Relaxed surfaces of SrCdMgP2 (P21/m)

Miller indices refer to the conventional cell with roughly a = 7.5 Å, b = 4.3 Å, c = 7.2 Å, beta = 90.2°. A slab's termination, or an adsorbate's site, needn't be the most stable one. Unless it was free, the lattice is the bulk crystal's, which may come from another functional.

A (11-1) slab (8 Cd, 8 Mg, 16 P and 8 Sr atoms), relaxed in r2SCAN:
40
Lattice="8.4679 0 0 -2.1966 8.3593 0 0 0 27.4052" pbc="T T F"
Mg 1.782 3.804 8.064
Cd 0.642 8.021 8.119
P 1 1.425 8.315
P 0.004 5.55 8.503
Sr 6.744 2.912 8.682
Sr 5.735 7.094 8.718
P 5.225 0.225 8.943
P 4.057 4.47 8.906
Mg 2.34 6.219 9.739
Cd 3.541 2.063 9.814
Cd 0.658 1.309 10.96
Mg -0.406 5.475 11.061
P 7.315 3.092 11.721
P 6.28 7.22 11.804
Sr 5.746 0.406 12.048
Sr 4.568 4.575 12.024
P 1.835 6.131 12.277
P 2.982 1.88 12.356
Mg 0.054 7.861 13.022
Cd 1.204 3.69 13.068
Cd 6.884 2.948 14.337
Mg 5.837 7.136 14.383
P 5.106 4.758 15.049
P 6.253 0.507 15.128
Sr 3.52 2.063 15.381
Sr 2.342 6.232 15.357
P -0.388 7.777 15.601
P 0.773 3.546 15.684
Mg 0.026 1.163 16.344
Cd -1.038 5.329 16.445
Cd 4.547 4.575 17.591
Mg 5.748 0.419 17.666
P 4.031 2.168 18.499
P 2.863 6.413 18.462
Sr 1.344 3.726 18.723
Sr 0.156 7.903 18.687
P 8.084 1.088 18.902
P 7.088 5.213 19.09
Mg 6.306 2.834 19.341
Cd 5.25 6.976 19.286

A (201) slab (8 Cd, 8 Mg, 16 P and 8 Sr atoms), relaxed in r2SCAN:
40
Lattice="4.3279 0 0 0 16.351 0 0 0 27.4011" pbc="T T F"
Mg 1.082 7.481 8.03
Cd 3.246 15.591 8.145
P 3.246 6.229 8.394
P 1.082 14.251 8.421
Sr 1.082 3.933 8.73
Sr 3.246 12.036 8.67
P 3.246 1.736 8.881
P 1.082 9.799 8.971
Mg 3.246 8.613 9.748
Cd 1.082 0.554 9.811
Cd 3.246 5.747 11.015
Mg 1.082 13.961 11.004
P 3.246 12.712 11.723
P 1.082 4.427 11.791
Sr 3.246 2.199 12.026
Sr 1.082 10.419 12.041
P 3.246 8.184 12.292
P 1.082 16.242 12.342
Mg 3.246 14.99 13.029
Cd 1.082 6.906 13.075
Cd 3.246 12.167 14.326
Mg 1.082 4.083 14.372
P 3.246 2.831 15.059
P 1.082 10.889 15.109
Sr 1.082 0.523 15.375
Sr 3.246 8.654 15.36
P 3.246 14.646 15.61
P 1.082 6.361 15.678
Mg 3.246 5.112 16.397
Cd 1.082 13.325 16.386
Cd 3.246 2.168 17.591
Mg 1.082 10.459 17.653
P 3.246 9.274 18.43
P 1.082 0.985 18.52
Sr 1.082 7.037 18.731
Sr 3.246 15.14 18.671
P 3.246 4.822 18.98
P 1.082 12.844 19.007
Cd 1.082 3.482 19.256
Mg 3.246 11.591 19.371

A (001) slab (4 Cd, 4 Mg, 8 P and 4 Sr atoms), relaxed in r2SCAN:
20
Lattice="4.3279 0 0 0 7.4815 0 0 0 28.1141" pbc="T T F"
Mg 3.246 3.108 7.829
Cd 1.082 6.839 7.967
P 1.082 4.3 8.431
P 3.246 0.659 8.478
Sr 3.246 5.593 10.389
Sr 1.082 1.855 10.457
P 1.082 6.79 12.273
P 3.246 3.149 12.352
Cd 3.246 0.599 13.068
Mg 1.082 4.353 13.134
Mg 3.246 3.076 14.98
Cd 1.082 6.83 15.046
P 3.246 0.64 15.841
P 1.082 4.281 15.762
Sr 1.082 1.836 17.725
Sr 3.246 5.574 17.657
P 1.082 6.77 19.636
P 3.246 3.129 19.684
Cd 3.246 0.59 20.147
Mg 1.082 4.321 20.285

A (101) slab (6 Cd, 6 Mg, 12 P and 6 Sr atoms), relaxed in r2SCAN:
30
Lattice="4.3279 0 0 0 10.4253 0 0 0 29.4468" pbc="T T F"
P 3.246 9.339 7.758
Sr 1.082 0.993 8.155
Cd 1.082 8.083 8.156
P 3.246 3.305 8.621
Mg 1.082 4.558 8.618
P 1.082 6.47 10.279
Mg 3.246 5.102 10.631
Sr 3.246 8.794 10.786
Cd 3.246 1.998 10.936
P 1.082 0.546 11.294
P 3.246 3.969 12.935
Cd 1.082 2.485 13.248
Sr 1.082 6.14 13.457
Mg 1.082 9.817 13.614
P 3.246 8.397 13.892
P 1.082 1.166 15.555
Mg 3.246 10.171 15.833
Sr 3.246 3.423 15.99
Cd 3.246 7.078 16.199
P 1.082 5.594 16.512
P 3.246 9.017 18.153
Cd 1.082 7.565 18.511
Sr 1.082 0.769 18.661
Mg 1.082 4.461 18.816
P 3.246 3.093 19.168
Mg 3.246 5.005 20.828
P 1.082 6.258 20.826
Cd 3.246 1.48 21.291
Sr 3.246 8.57 21.292
P 1.082 0.224 21.689
